Relaxed structures: R-3m RbTbSe2(0001) on P63/mmc MnTe(0001)

2 cells of RbTbSe2(0001) on 2 of MnTe(0001), with [11-20] along [2-1-10]; the film is strained by −2.4% and −2.4% in the plane and +1.7% along its normal. The learned potential PET-MAD placed the film on the substrate, for up to three pairs of terminations. DFT then relaxed up to 6 Å on each side of the interface, with the rest of the substrate held and the rest of the film rigid, and the same atoms of each slab alone.

The interface (14 Mn, 6 Rb, 12 Se, 6 Tb and 14 Te atoms), relaxed in r2SCAN+rVV10:
52
Lattice="-2.0563 3.5617 0 -6.169 -3.5617 0 0 0 64" pbc="T T F"
Te -4.399 -2.536 6.814
Mn -4.526 -0.231 8.361
Mn -5.954 -3.433 8.811
Te -2.032 -1.171 10.017
Te -6.174 -1.188 10.539
Mn -4.019 0.064 11.957
Mn -0.094 -0.051 12.088
Te -4.113 -2.374 13.761
Te -2.056 1.187 13.761
Mn -4.113 0 15.404
Mn 0 0 15.404
Te -6.169 -1.187 17.047
Te -2.056 -1.187 17.047
Mn -4.113 0 18.69
Mn 0 0 18.69
Te -4.113 -2.374 20.333
Te -2.056 1.187 20.333
Mn -4.113 0 21.976
Mn 0 0 21.976
Te -6.169 -1.187 23.618
Te -2.056 -1.187 23.618
Mn -4.035 0.043 25.223
Mn -2.149 3.507 25.361
Te -6.157 1.189 26.739
Te -2.07 1.175 27.253
Mn -4.293 -0.11 28.337
Mn -7.841 0.207 28.781
Te -5.867 -1.029 30.302
Rb -6.382 1.022 33.584
Se -4.306 -0.16 35.837
Se -2.263 3.391 35.838
Tb -6.38 -1.36 37.427
Tb -4.301 2.216 37.421
Se -6.364 1.024 39.052
Se -2.262 1.018 39.057
Rb -4.313 -0.168 41.457
Rb -2.257 3.394 41.457
Se -6.371 -1.356 43.861
Se -4.314 2.206 43.861
Tb -6.37 1.02 45.472
Tb -2.257 1.02 45.472
Se -4.313 -0.167 47.084
Se -2.257 3.394 47.084
Rb -6.37 -1.355 49.487
Rb -4.313 2.207 49.487
Se -6.37 1.018 51.891
Se -2.258 1.018 51.891
Tb -4.3 -0.161 53.497
Tb -2.272 3.383 53.496
Se -6.382 -1.363 55.087
Se -4.296 2.217 55.093
Rb -6.36 1.02 57.224

The strained slab of R-3m RbTbSe2(0001) alone (6 Rb, 12 Se and 6 Tb atoms), relaxed in r2SCAN+rVV10:
24
Lattice="-2.0563 3.5617 0 -6.169 -3.5617 0 0 0 38.4" pbc="T T F"
Rb -6.375 1.013 7.507
Se -4.292 -0.159 9.574
Se -2.275 3.381 9.568
Tb -6.384 -1.366 11.177
Tb -4.294 2.215 11.182
Se -6.362 1.021 12.78
Se -2.259 1.015 12.786
Rb -4.309 -0.17 15.179
Rb -2.252 3.392 15.179
Se -6.366 -1.358 17.583
Se -4.31 2.203 17.583
Tb -6.365 1.018 19.195
Tb -2.252 1.018 19.195
Se -4.309 -0.17 20.806
Se -2.252 3.392 20.806
Rb -6.365 -1.357 23.209
Rb -4.309 2.204 23.209
Se -6.366 1.016 25.614
Se -2.253 1.016 25.614
Tb -4.296 -0.163 27.22
Tb -2.268 3.381 27.218
Se -6.377 -1.365 28.809
Se -4.292 2.215 28.815
Rb -6.355 1.017 30.946
